Relaxed structures: Hg0.125Zn0.8125Mg0.0625Te/Al0.625Ga0.375Sb on GaSb(110)

Each layer is strained to the substrate's lattice, and an alloy is one quasirandom cell.

A superlattice of the two layers (Al20Ga12Hg4Mg2Sb32Te32Zn26), relaxed in r2SCAN:
128
Lattice="8.6394 0 0 0 12.218 0 0 0 35.0023" pbc="T T T"
Hg 0.002 0.082 0.935
Te 6.481 4.549 1.13
Zn 0.002 6.126 1.053
Zn 4.324 6.123 1.052
Te 2.241 10.575 1.124
Te 6.406 10.565 1.111
Zn 4.326 12.198 1.058
Te 2.163 4.556 1.153
Te 4.306 1.439 3.289
Zn 2.167 2.979 3.31
Zn 6.454 2.969 3.282
Te 4.314 7.542 3.292
Te 0.009 7.553 3.29
Zn 2.167 9.056 3.276
Zn 6.475 9.052 3.268
Te 0 1.517 3.377
Te 6.47 4.606 5.336
Te 6.481 10.661 5.364
Zn 0.035 12.119 5.441
Zn 4.286 12.127 5.444
Te 2.176 4.488 5.471
Zn 0.039 6.033 5.451
Zn 4.286 6.044 5.45
Te 2.161 10.554 5.455
Te 0.097 1.423 7.575
Hg 6.444 3.011 7.633
Zn 2.168 9.036 7.64
Mg 6.473 9.075 7.616
Te 4.214 1.328 7.673
Zn 2.183 2.995 7.659
Te 0.059 7.466 7.672
Te 4.263 7.451 7.67
Te 2.158 4.462 9.869
Zn 0.031 6.025 9.893
Zn 4.286 6.026 9.901
Te 2.254 10.467 9.864
Te 6.374 10.553 9.923
Zn 4.285 12.126 9.899
Hg 0.029 12.15 9.937
Te 6.476 4.566 9.962
Te 4.292 1.446 12.051
Zn 2.167 3.002 12.066
Zn 6.431 2.995 12.073
Te 0.009 7.548 12.062
Te 4.304 7.522 12.09
Zn 2.167 9.046 12.067
Zn 6.466 9.041 12.061
Te 8.629 1.548 12.21
Te 6.479 10.649 14.15
Te 6.466 4.565 14.176
Zn 0.027 5.994 14.209
Te 2.158 10.562 14.225
Zn 4.289 12.112 14.198
Te 2.168 4.468 14.254
Zn 4.289 6.016 14.255
Zn 0.028 12.111 14.256
Te 0.079 1.401 16.435
Te 4.242 1.391 16.398
Te 0.072 7.524 16.399
Te 4.244 7.523 16.44
Zn 2.167 3.036 16.497
Mg 6.471 9.139 16.451
Zn 2.167 9.172 16.503
Hg 6.473 3.142 16.621
Sb 2.158 4.564 18.614
Sb 2.161 10.684 18.626
Al 0.022 0.017 18.697
Al 4.3 0.016 18.686
Ga 4.259 6.131 18.748
Al 0.058 6.167 18.694
Sb 6.481 10.761 18.667
Sb 6.48 4.737 18.789
Sb 0.011 1.613 20.826
Sb 4.309 1.602 20.835
Sb 0.009 7.731 20.848
Al 6.479 9.269 20.844
Al 6.476 3.136 20.895
Al 2.164 3.159 20.862
Sb 4.312 7.729 20.853
Al 2.162 9.27 20.864
Ga 4.327 0.085 23.02
Al 8.636 0.093 23.014
Sb 2.162 4.69 23.033
Ga 4.324 6.206 23.022
Ga 8.638 6.21 23.021
Sb 2.169 10.783 23.046
Sb 6.474 10.764 23.045
Sb 6.481 4.679 23.058
Sb 0.002 1.626 25.183
Sb 4.323 1.608 25.191
Al 2.169 3.157 25.205
Al 6.476 3.157 25.228
Sb 0.004 7.729 25.193
Sb 4.325 7.719 25.196
Ga 2.17 9.248 25.202
Ga 6.48 9.249 25.209
Al 0.005 0.085 27.343
Al 4.322 0.082 27.375
Sb 2.172 4.668 27.394
Sb 6.473 4.674 27.405
Al 0.005 6.207 27.385
Ga 4.321 6.206 27.37
Sb 2.162 10.761 27.378
Sb 6.485 10.764 27.381
Sb 0.004 1.599 29.524
Sb 4.322 7.727 29.536
Sb 4.323 1.589 29.579
Al 2.168 3.141 29.578
Al 6.478 3.14 29.58
Sb 0.004 7.716 29.579
Al 2.162 9.257 29.577
Al 6.484 9.256 29.576
Al 0.004 0.086 31.708
Sb 2.174 4.692 31.744
Sb 6.47 4.696 31.738
Ga 4.32 6.222 31.697
Ga 4.321 0.097 31.773
Ga 0.003 6.21 31.757
Sb 2.174 10.771 31.774
Sb 6.471 10.773 31.77
Sb 0.002 1.709 33.786
Al 2.211 3.136 33.897
Al 6.432 3.136 33.882
Sb 4.322 7.622 33.926
Ga 2.181 9.143 33.861
Ga 6.462 9.144 33.854
Sb 4.323 1.548 33.979
Sb 0.001 7.663 33.958
